Relaxed structures from a DFT study of an O vacancy near the interface of GeO2 on Ge(001)

They can include metastable forms and reference structures, such as a clean host or a free molecule. Learned potentials proposed many of the starting structures, and made any amorphous part.

A periodic cell (Ge124H6O62, charge +2), relaxed in r2SCAN:
192
Lattice="11.3532 0 0 0 11.3532 0 0.4811 -0.3806 28.5721" pbc="T T T"
H 4.366 9.23 0.034
O 5.048 4.795 0.055
O 5.848 0.523 0.659
O 3.181 2.821 0.797
O 8.569 8.22 0.767
H 11.175 5.442 0.994
Ge 7.268 1.396 1.307
Ge 2.026 7.422 1.267
Ge 9.751 9.466 1.27
Ge 1.982 1.66 1.427
Ge 4.306 4.028 1.468
Ge 10.206 4.363 1.475
Ge 3.867 9.148 1.459
Ge 7.445 7.094 1.621
Ge 0.194 8.398 2.628
Ge 8.635 11.198 2.638
Ge 0.188 2.761 2.736
Ge 2.96 5.632 2.723
Ge 3.065 11.171 2.676
Ge 5.933 2.798 2.814
Ge 5.74 8.35 2.836
Ge 8.75 5.582 2.982
Ge 4.497 1.259 4.121
Ge 10.088 1.27 4.073
Ge 1.523 9.884 4.116
Ge 7.191 9.868 4.134
Ge 1.561 4.205 4.166
Ge 10.212 7.044 4.225
Ge 7.269 4.177 4.295
Ge 4.402 6.909 4.257
Ge 3.026 2.728 5.517
Ge 8.675 8.459 5.547
Ge 8.713 2.693 5.592
Ge 2.956 8.427 5.563
Ge 0.123 11.259 5.579
Ge 5.852 11.258 5.64
Ge 0.202 5.595 5.664
Ge 5.819 5.551 5.702
Ge 1.57 1.341 6.949
Ge 7.276 1.317 7.036
Ge 4.393 4.111 7.045
Ge 10.104 4.15 7.008
Ge 7.269 7.037 6.993
Ge 4.392 9.832 6.992
Ge 10.06 9.854 7.015
Ge 1.598 7.018 7.053
Ge 2.968 -0.082 8.399
Ge 0.177 2.74 8.434
Ge 8.669 5.594 8.411
Ge 5.831 8.43 8.432
Ge 11.486 8.426 8.446
Ge 8.667 -0.097 8.485
Ge 5.836 2.722 8.463
Ge 3 5.574 8.474
Ge 4.378 1.313 9.841
Ge 7.246 4.196 9.828
Ge 1.564 9.856 9.826
Ge 10.108 1.331 9.859
Ge 1.567 4.154 9.878
Ge 4.43 7.011 9.861
Ge 10.063 7.001 9.855
Ge 7.22 9.843 9.88
Ge 8.678 2.793 11.248
Ge 5.753 -0.106 11.296
Ge 11.51 -0.11 11.294
Ge 2.997 2.738 11.32
Ge 5.829 5.58 11.301
Ge 11.489 5.586 11.291
Ge 8.642 8.413 11.314
Ge 3.002 8.461 11.269
Ge 7.186 1.393 12.571
Ge 1.581 7.03 12.637
Ge 1.598 1.269 12.711
Ge 4.409 4.182 12.735
Ge 10.075 4.178 12.721
Ge 7.197 7.012 12.729
Ge 10.092 9.828 12.704
Ge 4.352 9.859 12.78
Ge 8.554 -0.038 13.964
Ge 11.537 2.712 14.097
Ge 2.979 5.659 14.132
Ge 11.571 8.405 14.14
Ge 5.83 2.725 14.152
Ge 8.64 5.612 14.16
Ge 5.755 8.401 14.204
Ge 2.94 -0.089 14.301
Ge 10.03 1.276 15.377
Ge 7.178 9.938 15.435
Ge 1.58 4.179 15.469
Ge 10.124 6.995 15.531
Ge 4.514 1.265 15.648
Ge 7.223 4.178 15.56
Ge 4.227 7.123 15.693
Ge 1.558 9.757 15.745
Ge 9.085 8.957 16.581
Ge 10.849 10.758 16.696
Ge 8.93 2.916 16.834
Ge 3.32 3.086 16.863
Ge 11.312 5.321 16.9
Ge 5.611 5.489 16.903
Ge 5.811 11.104 17.111
O 10.103 4.112 17.362
O 4.431 4.307 17.546
Ge 3.047 8.602 17.454
H 6.825 0.739 17.713
H 0.58 5.727 18.215
O 6.49 6.243 18.243
O 8.414 8.706 18.206
O 10.735 0.136 18.321
O 2.546 2.461 18.335
O 8.452 2.187 18.387
O 2.086 7.52 18.608
Ge 4.494 9.998 19.033
O 10.716 7.478 19.44
O 5.592 8.665 19.574
O 6.589 3.757 19.677
Ge 6.385 7.155 19.741
Ge 9.194 8.324 19.717
O 1.055 9.813 19.777
Ge 8.176 3.019 19.88
Ge 0.982 8.062 19.855
Ge 10.961 10.791 19.893
Ge 2.493 2.973 19.986
O 0.984 3.779 20.284
O 9.481 4.098 20.274
O 7.976 7.359 20.494
O 9.633 9.824 20.523
O 3.761 4.021 20.567
Ge 5.439 4.403 20.835
O 11.196 0.82 20.904
O 2.552 1.447 20.863
O 5.58 6.128 20.951
O 8.015 1.911 21.243
Ge 10.908 3.969 21.27
O 1.338 7.658 21.526
O 5.376 1.035 21.563
Ge 3.706 0.843 21.974
O 10.956 5.497 22.049
Ge 6.63 2.049 22.282
O 3.39 10.525 22.254
O 5.861 3.635 22.384
Ge 11.005 1.135 22.593
O 10.724 2.851 22.608
O 5.633 8.51 22.603
Ge 0.483 6.784 22.786
O 9.81 0.113 23.277
Ge 4.418 9.562 23.332
O 3.387 2.118 23.402
H 4.045 2.84 23.448
O 1.086 0.847 23.614
O 10.486 7.601 23.599
O 7.731 6.483 23.677
Ge 6.136 7.235 23.755
O 7.038 1.592 23.895
O 4.703 6.191 23.943
O 1.735 6.263 23.907
O 3.23 8.657 24.219
O 5.079 10.914 24.24
Ge 1.931 1.988 24.601
Ge 9.283 6.748 24.573
Ge 3.219 6.941 24.579
Ge 6.623 0.145 24.782
O 1.154 3.507 24.828
O 7.94 10.354 24.787
Ge 9.551 -0.28 24.973
O 10.128 5.253 25.013
O 6.068 8.282 25.174
O 10.646 9.809 25.443
H 9.59 0.925 25.887
O 2.775 1.319 25.937
Ge 11.305 4.3 25.895
O 8.793 7.653 26.008
O 3.127 6.692 26.307
O 6.447 0.718 26.419
Ge 7.142 8.022 26.519
O 1.792 10.002 26.614
O 10.43 2.994 26.69
O 11.773 7.636 26.878
Ge 11.535 9.36 26.86
Ge 2.673 0.041 27.137
O 0.934 5.038 27.14
O 6.439 6.588 27.218
Ge 1.75 6.592 27.411
O 6.95 9.436 27.536
O 4.242 10.766 27.534
O 8.176 4.359 27.583
Ge 5.984 10.915 27.635
Ge 9.408 3.224 28.132
O 10.747 9.88 28.336
Ge 6.984 5.392 28.381
O 1.772 0.677 28.485
O 8.635 1.664 28.479

A periodic cell (Ge124H6O62, charge +2), relaxed in r2SCAN:
192
Lattice="11.3532 0 0 0 11.3532 0 0.4811 -0.3806 28.5721" pbc="T T T"
H 4.396 9.239 0.047
O 5.035 4.81 0.107
O 5.815 0.546 0.56
O 3.169 2.836 0.831
O 8.58 8.23 0.794
H 11.161 5.437 1.028
Ge 7.216 1.364 1.28
Ge 2.033 7.423 1.253
Ge 9.768 9.476 1.283
Ge 1.967 1.651 1.398
Ge 4.295 4.03 1.505
Ge 10.187 4.361 1.502
Ge 3.874 9.152 1.46
Ge 7.455 7.102 1.639
Ge 0.207 8.393 2.645
Ge 8.615 11.197 2.645
Ge 0.182 2.754 2.74
Ge 2.949 5.648 2.749
Ge 3.06 11.172 2.674
Ge 5.927 2.777 2.83
Ge 5.742 8.356 2.853
Ge 8.751 5.589 3.014
Ge 4.488 1.252 4.133
Ge 10.079 1.27 4.076
Ge 1.53 9.885 4.126
Ge 1.557 4.199 4.172
Ge 10.219 7.048 4.244
Ge 7.192 9.867 4.152
Ge 7.266 4.17 4.304
Ge 4.406 6.914 4.273
Ge 3.027 2.731 5.536
Ge 8.719 2.696 5.61
Ge 2.964 8.435 5.586
Ge 8.682 8.463 5.572
Ge 0.123 11.261 5.588
Ge 0.21 5.595 5.686
Ge 5.821 5.55 5.717
Ge 5.854 11.259 5.662
Ge 1.572 1.343 6.962
Ge 10.11 4.153 7.027
Ge 7.276 7.034 7.008
Ge 4.4 9.835 7.019
Ge 10.07 9.86 7.034
Ge 7.284 1.321 7.052
Ge 4.399 4.113 7.062
Ge 1.609 7.02 7.071
Ge 2.975 -0.072 8.422
Ge 8.678 5.599 8.434
Ge 8.68 -0.089 8.507
Ge 0.188 2.745 8.455
Ge 5.85 2.73 8.484
Ge 3.014 5.578 8.497
Ge 0.145 8.431 8.467
Ge 5.845 8.429 8.456
Ge 1.578 9.861 9.848
Ge 4.393 1.323 9.86
Ge 10.124 1.338 9.884
Ge 1.578 4.162 9.899
Ge 7.26 4.202 9.853
Ge 4.446 7.011 9.888
Ge 10.077 7.006 9.874
Ge 7.239 9.846 9.9
Ge 5.774 -0.097 11.309
Ge 11.532 -0.101 11.318
Ge 3.016 2.75 11.338
Ge 8.703 2.808 11.27
Ge 5.85 5.587 11.332
Ge 11.503 5.595 11.313
Ge 8.663 8.419 11.334
Ge 3.016 8.463 11.289
Ge 7.211 1.403 12.582
Ge 1.624 1.281 12.732
Ge 1.59 7.043 12.666
Ge 10.116 9.831 12.728
Ge 4.419 4.196 12.765
Ge 10.1 4.191 12.752
Ge 7.229 7.017 12.759
Ge 4.376 9.863 12.79
Ge 8.594 -0.018 13.965
Ge 11.572 2.725 14.113
Ge 5.863 2.74 14.153
Ge 8.681 5.634 14.195
Ge 2.975 5.668 14.156
Ge 5.777 8.416 14.211
Ge 11.588 8.413 14.18
Ge 2.977 -0.088 14.307
Ge 10.071 1.28 15.382
Ge 7.25 9.92 15.428
Ge 1.604 4.181 15.513
Ge 4.519 1.3 15.643
Ge 7.249 4.191 15.562
Ge 10.163 7.009 15.601
Ge 4.273 7.108 15.701
Ge 1.548 9.82 15.773
Ge 9.132 8.98 16.639
Ge 8.943 2.908 16.793
Ge 10.863 10.806 16.779
Ge 3.332 3.075 16.894
Ge 5.647 5.484 16.911
Ge 5.936 -0.162 17.04
Ge 11.339 5.311 16.953
O 10.083 4.13 17.316
Ge 2.967 8.524 17.402
O 4.476 4.29 17.525
H 6.875 0.751 17.826
O 6.479 6.382 18.187
O 8.405 8.819 18.248
O 8.494 2.121 18.306
O 2.583 2.346 18.312
H 0.576 5.64 18.303
O 10.788 0.172 18.402
O 2.099 7.483 18.612
Ge 4.631 9.867 18.673
O 10.704 7.514 19.363
O 6.768 3.826 19.53
O 5.553 8.677 19.632
Ge 9.202 8.368 19.738
O 1.112 9.779 19.712
Ge 8.278 2.956 19.826
Ge 6.378 7.148 19.768
Ge 0.972 8.036 19.86
Ge 2.636 2.761 20.021
Ge 11.052 10.796 19.966
O 9.674 3.929 20.166
O 3.86 3.974 20.272
O 1.144 3.542 20.428
O 7.974 7.396 20.49
O 9.715 9.822 20.576
Ge 4.072 -0.064 20.654
Ge 5.514 4.29 20.685
O 2.885 1.224 20.8
O 5.606 6.027 20.886
O 11.415 0.753 21.013
O 8.073 1.817 21.126
O 5.636 0.579 21.171
Ge 11.008 3.821 21.291
O 1.275 7.638 21.528
O 3.543 10.062 21.79
O 11.01 5.418 21.935
Ge 6.571 1.771 22.035
O 5.887 3.39 22.14
O 10.704 2.773 22.649
O 5.709 8.292 22.557
Ge 11.143 1.084 22.707
Ge 0.451 6.694 22.774
Ge 4.43 9.385 23.119
O 9.919 0.013 23.271
O 3.312 2.675 23.418
O 10.438 7.493 23.574
O 6.974 1.386 23.669
H 3.891 3.379 23.739
O 7.714 6.333 23.724
O 1.171 0.891 23.761
Ge 6.125 7.087 23.785
O 1.702 6.189 23.893
O 4.68 6.055 23.976
O 3.232 8.545 24.073
O 5.007 10.729 24.08
Ge 2.098 2.145 24.549
Ge 3.195 6.866 24.541
Ge 6.531 -0.005 24.612
Ge 9.253 6.668 24.599
O 7.897 10.25 24.681
O 1.09 3.521 24.916
Ge 9.478 11.018 24.933
O 10.095 5.202 25.068
O 6.028 8.179 25.167
O 10.518 9.748 25.513
H 9.441 0.881 25.832
O 2.883 1.435 25.944
Ge 11.281 4.269 25.957
O 8.757 7.585 26.025
O 6.363 0.63 26.241
O 3.087 6.675 26.282
Ge 7.113 7.997 26.507
O 1.736 10.122 26.505
O 10.406 2.971 26.767
O 11.786 7.698 26.936
Ge 11.534 9.419 26.866
Ge 2.676 0.12 27.052
O 0.85 5.076 27.224
O 6.398 6.606 27.288
Ge 1.728 6.598 27.402
O 6.918 9.43 27.498
O 4.194 10.75 27.539
Ge 5.939 10.907 27.535
O 8.146 4.354 27.624
Ge 9.378 3.219 28.171
Ge 6.97 5.402 28.414
O 10.8 9.917 28.39
O 1.781 0.689 28.455
O 8.614 1.655 28.499

A periodic cell (Ge124H6O62), relaxed in r2SCAN:
192
Lattice="11.3532 0 0 0 11.3532 0 0.4811 -0.3806 28.5721" pbc="T T T"
O 5.05 4.801 0.064
H 4.361 9.248 0.05
O 5.846 0.536 0.654
O 3.185 2.824 0.795
O 8.57 8.222 0.768
H 11.17 5.443 0.997
Ge 7.271 1.398 1.326
Ge 2.033 7.431 1.291
Ge 9.752 9.467 1.29
Ge 1.989 1.663 1.442
Ge 4.308 4.03 1.484
Ge 10.211 4.364 1.501
Ge 3.87 9.158 1.479
Ge 7.45 7.103 1.646
Ge 0.192 8.403 2.642
Ge 8.633 11.196 2.649
Ge 2.964 5.628 2.735
Ge 3.063 11.178 2.694
Ge 0.195 2.759 2.752
Ge 5.933 2.802 2.824
Ge 5.74 8.352 2.853
Ge 8.751 5.588 3.001
Ge 4.498 1.264 4.145
Ge 10.087 1.271 4.091
Ge 1.524 9.885 4.138
Ge 1.564 4.207 4.189
Ge 10.214 7.048 4.25
Ge 7.192 9.868 4.16
Ge 7.269 4.178 4.314
Ge 4.4 6.911 4.276
Ge 3.027 2.73 5.529
Ge 8.711 2.695 5.601
Ge 2.958 8.428 5.575
Ge 8.676 8.461 5.56
Ge 0.121 11.261 5.591
Ge 0.202 5.593 5.676
Ge 5.818 5.552 5.713
Ge 5.852 11.262 5.652
Ge 1.571 1.344 6.968
Ge 10.101 4.15 7.03
Ge 7.269 7.039 7.012
Ge 4.392 9.834 7.015
Ge 10.062 9.854 7.039
Ge 7.279 1.319 7.055
Ge 4.393 4.111 7.066
Ge 1.598 7.018 7.072
Ge 2.967 -0.08 8.402
Ge 0.176 2.742 8.438
Ge 8.665 5.594 8.415
Ge 5.831 8.43 8.438
Ge 8.666 -0.094 8.489
Ge 5.838 2.721 8.467
Ge 2.999 5.576 8.479
Ge 11.488 8.422 8.45
Ge 7.247 4.195 9.843
Ge 1.566 9.854 9.84
Ge 4.379 1.313 9.856
Ge 10.109 1.332 9.875
Ge 1.566 4.156 9.893
Ge 4.432 7.008 9.877
Ge 10.062 6.998 9.871
Ge 7.221 9.844 9.897
Ge 8.681 2.795 11.241
Ge 5.75 -0.109 11.29
Ge 11.512 -0.112 11.284
Ge 3.001 2.743 11.311
Ge 5.827 5.574 11.296
Ge 11.483 5.582 11.287
Ge 8.642 8.412 11.307
Ge 3.004 8.46 11.26
Ge 7.18 1.4 12.572
Ge 1.58 7.03 12.64
Ge 1.596 1.277 12.71
Ge 4.404 4.185 12.75
Ge 10.073 4.175 12.734
Ge 7.197 7.004 12.734
Ge 10.085 9.835 12.708
Ge 4.353 9.853 12.789
Ge 8.552 -0.031 13.934
Ge 5.826 2.725 14.135
Ge 11.536 2.704 14.076
Ge 8.636 5.61 14.144
Ge 2.973 5.662 14.114
Ge 11.566 8.408 14.118
Ge 5.759 8.399 14.182
Ge 2.94 -0.089 14.275
Ge 10.026 1.269 15.373
Ge 7.192 9.935 15.417
Ge 1.584 4.169 15.463
Ge 10.129 6.989 15.524
Ge 4.504 1.269 15.644
Ge 7.223 4.172 15.564
Ge 4.241 7.11 15.693
Ge 1.553 9.762 15.736
Ge 9.093 8.951 16.55
Ge 10.851 10.745 16.668
Ge 8.936 2.916 16.806
Ge 3.321 3.082 16.835
Ge 11.312 5.312 16.866
Ge 5.605 5.475 16.879
Ge 5.813 11.094 17.071
O 10.103 4.11 17.372
Ge 3.051 8.605 17.397
O 4.425 4.297 17.553
H 6.811 0.722 17.708
H 0.581 5.738 18.176
O 6.493 6.212 18.241
O 8.411 8.708 18.185
O 10.731 0.13 18.305
O 2.533 2.465 18.321
O 8.466 2.18 18.375
O 2.091 7.535 18.595
Ge 4.48 9.999 18.969
O 10.712 7.48 19.454
O 5.562 8.656 19.57
O 6.579 3.728 19.672
Ge 6.375 7.157 19.71
Ge 9.184 8.328 19.694
Ge 0.986 8.067 19.833
O 1.047 9.819 19.811
Ge 8.177 3.008 19.857
Ge 10.946 10.791 19.872
Ge 2.487 2.978 19.962
O 0.985 3.788 20.298
O 9.463 4.101 20.291
O 7.964 7.369 20.478
O 9.616 9.828 20.51
O 3.756 4.004 20.585
Ge 5.437 4.403 20.817
O 11.176 0.822 20.892
O 2.534 1.452 20.854
O 5.586 6.125 20.94
O 8.015 1.906 21.234
Ge 10.899 3.966 21.267
O 1.344 7.637 21.507
O 5.375 1.028 21.558
Ge 3.7 0.839 21.943
O 10.946 5.481 22.076
Ge 6.627 2.051 22.266
O 3.383 10.527 22.26
O 5.858 3.635 22.373
Ge 11.002 1.131 22.58
O 10.719 2.845 22.607
O 5.639 8.514 22.607
Ge 0.488 6.781 22.771
O 9.814 0.106 23.276
Ge 4.42 9.565 23.326
O 3.385 2.112 23.391
H 4.026 2.85 23.412
O 1.079 0.844 23.609
O 10.497 7.6 23.6
O 7.738 6.484 23.678
Ge 6.142 7.237 23.756
O 7.036 1.591 23.881
O 4.708 6.194 23.943
O 1.741 6.263 23.896
O 3.234 8.657 24.214
O 5.084 10.908 24.243
Ge 1.931 1.986 24.59
Ge 9.292 6.749 24.573
Ge 3.22 6.941 24.578
Ge 6.626 0.148 24.777
O 1.15 3.503 24.829
O 7.944 10.357 24.782
Ge 9.556 -0.279 24.974
O 10.126 5.253 25.024
O 6.076 8.276 25.179
O 10.647 9.813 25.453
H 9.591 0.931 25.882
O 2.772 1.321 25.929
Ge 11.307 4.3 25.906
O 8.8 7.66 26.003
O 3.131 6.692 26.303
O 6.458 0.722 26.413
Ge 7.149 8.019 26.527
O 1.79 10.015 26.61
O 10.431 2.999 26.702
O 11.788 7.639 26.866
Ge 11.539 9.361 26.872
Ge 2.678 0.048 27.141
O 0.946 5.044 27.136
O 6.456 6.585 27.226
Ge 1.762 6.599 27.428
O 6.961 9.444 27.528
O 4.253 10.765 27.5
O 8.179 4.361 27.601
Ge 5.992 10.922 27.635
Ge 9.414 3.228 28.158
O 10.75 9.877 28.344
Ge 6.99 5.395 28.409
O 1.783 0.683 28.489
O 8.639 1.665 28.488

A periodic cell (Ge124H6O62), relaxed in r2SCAN:
192
Lattice="11.3532 0 0 0 11.3532 0 0.4811 -0.3806 28.5721" pbc="T T T"
O 5.026 4.82 0.118
H 4.381 9.26 0.071
O 5.805 0.567 0.556
O 3.166 2.838 0.826
O 8.577 8.23 0.796
H 11.149 5.436 1.034
Ge 7.214 1.364 1.307
Ge 2.037 7.436 1.289
Ge 9.762 9.475 1.31
Ge 1.972 1.655 1.425
Ge 4.289 4.031 1.523
Ge 10.188 4.363 1.539
Ge 3.873 9.166 1.491
Ge 7.455 7.112 1.67
Ge 0.198 8.401 2.657
Ge 3.055 11.183 2.697
Ge 8.606 11.192 2.653
Ge 0.189 2.752 2.759
Ge 5.921 2.785 2.834
Ge 2.951 5.64 2.756
Ge 5.739 8.357 2.871
Ge 8.747 5.598 3.036
Ge 10.072 1.271 4.093
Ge 1.525 9.889 4.149
Ge 4.487 1.26 4.161
Ge 1.556 4.204 4.2
Ge 7.189 9.867 4.181
Ge 7.26 4.172 4.322
Ge 4.397 6.915 4.292
Ge 10.22 7.055 4.273
Ge 3.025 2.734 5.541
Ge 8.711 2.699 5.611
Ge 2.961 8.436 5.591
Ge 8.681 8.468 5.58
Ge 0.115 11.265 5.596
Ge 0.205 5.594 5.694
Ge 5.816 5.551 5.722
Ge 5.852 11.266 5.669
Ge 1.57 1.347 6.977
Ge 10.101 4.153 7.043
Ge 7.272 7.038 7.022
Ge 4.397 9.838 7.034
Ge 7.284 1.324 7.069
Ge 4.396 4.114 7.079
Ge 1.606 7.02 7.086
Ge 10.068 9.86 7.055
Ge 2.972 -0.071 8.417
Ge 8.671 5.599 8.429
Ge 8.677 -0.084 8.505
Ge 0.184 2.749 8.45
Ge 5.849 2.731 8.479
Ge 3.011 5.581 8.494
Ge 0.144 8.429 8.463
Ge 5.841 8.433 8.453
Ge 4.391 1.324 9.866
Ge 10.124 1.341 9.892
Ge 1.575 4.164 9.906
Ge 7.258 4.201 9.861
Ge 4.446 7.009 9.895
Ge 10.071 7.002 9.881
Ge 7.236 9.849 9.908
Ge 1.577 9.859 9.855
Ge 5.77 -0.097 11.296
Ge 11.532 -0.102 11.303
Ge 3.016 2.753 11.321
Ge 8.705 2.811 11.256
Ge 5.846 5.583 11.32
Ge 11.495 5.593 11.3
Ge 8.659 8.42 11.319
Ge 3.015 8.462 11.273
Ge 7.206 1.409 12.576
Ge 1.623 1.287 12.725
Ge 1.586 7.042 12.66
Ge 10.108 9.838 12.723
Ge 4.414 4.196 12.766
Ge 10.098 4.188 12.754
Ge 7.23 7.009 12.755
Ge 4.375 9.857 12.787
Ge 8.592 -0.012 13.938
Ge 5.86 2.742 14.131
Ge 11.571 2.717 14.088
Ge 2.967 5.667 14.132
Ge 8.676 5.632 14.174
Ge 5.779 8.413 14.187
Ge 11.581 8.417 14.154
Ge 2.977 -0.091 14.282
Ge 10.068 1.278 15.375
Ge 7.26 9.916 15.408
Ge 1.605 4.17 15.501
Ge 4.514 1.301 15.63
Ge 7.249 4.186 15.558
Ge 10.165 7.005 15.585
Ge 4.28 7.096 15.687
Ge 1.545 9.819 15.761
Ge 9.14 8.977 16.611
Ge 8.949 2.912 16.767
Ge 10.865 10.798 16.753
Ge 3.335 3.069 16.867
Ge 11.337 5.306 16.914
Ge 5.64 5.473 16.883
Ge 5.941 -0.166 17.008
O 10.077 4.137 17.329
Ge 2.967 8.513 17.365
O 4.476 4.279 17.527
H 6.868 0.737 17.821
O 6.483 6.36 18.175
O 8.409 8.821 18.23
O 8.509 2.118 18.293
O 2.587 2.341 18.299
H 0.583 5.656 18.257
O 10.787 0.162 18.39
O 2.115 7.482 18.613
Ge 4.637 9.85 18.625
O 10.707 7.505 19.369
O 6.761 3.807 19.518
O 5.547 8.669 19.621
Ge 6.38 7.142 19.741
Ge 9.202 8.365 19.715
O 1.116 9.773 19.721
Ge 8.28 2.948 19.804
Ge 0.979 8.028 19.846
Ge 11.05 10.788 19.947
Ge 2.64 2.754 20.001
O 9.659 3.936 20.181
O 3.847 3.982 20.281
O 1.141 3.521 20.425
O 7.973 7.396 20.473
Ge 4.08 -0.079 20.616
O 9.714 9.815 20.566
Ge 5.511 4.287 20.667
O 2.912 1.227 20.795
O 5.617 6.022 20.875
O 11.423 0.736 21.007
O 8.074 1.81 21.11
O 5.642 0.552 21.172
Ge 11.007 3.81 21.285
O 1.278 7.624 21.519
O 3.55 10.061 21.776
Ge 6.57 1.762 22.015
O 11.021 5.397 21.955
O 5.883 3.38 22.12
O 10.701 2.757 22.64
O 5.718 8.295 22.564
Ge 11.154 1.073 22.697
Ge 0.46 6.689 22.77
Ge 4.433 9.391 23.107
O 9.938 -0.001 23.272
O 3.305 2.694 23.439
O 10.446 7.486 23.574
O 6.975 1.385 23.654
O 7.719 6.338 23.733
O 1.183 0.893 23.753
H 3.872 3.408 23.758
Ge 6.131 7.096 23.796
O 1.714 6.191 23.89
O 4.685 6.064 23.985
O 3.237 8.552 24.067
O 5.012 10.729 24.076
Ge 6.535 -0.001 24.607
Ge 2.089 2.152 24.562
Ge 9.26 6.672 24.608
Ge 3.198 6.876 24.551
O 7.903 10.256 24.669
O 1.062 3.514 24.921
Ge 9.485 11.017 24.935
O 10.094 5.205 25.086
O 6.038 8.182 25.18
O 10.516 9.748 25.527
H 9.445 0.889 25.823
O 2.869 1.446 25.958
Ge 11.278 4.275 25.986
O 8.762 7.597 26.026
O 6.374 0.632 26.235
O 3.092 6.686 26.288
Ge 7.119 7.996 26.527
O 1.722 10.144 26.501
O 10.401 2.983 26.796
O 11.805 7.7 26.921
Ge 11.534 9.42 26.884
Ge 2.674 0.125 27.07
O 0.871 5.083 27.228
O 6.414 6.601 27.298
Ge 1.744 6.611 27.433
O 6.931 9.442 27.496
O 4.202 10.74 27.499
Ge 5.945 10.916 27.539
O 8.144 4.356 27.654
Ge 9.377 3.223 28.213
O 10.797 9.911 28.401
O 1.789 0.681 28.475
O 8.614 1.654 28.516
Ge 6.969 5.404 28.451
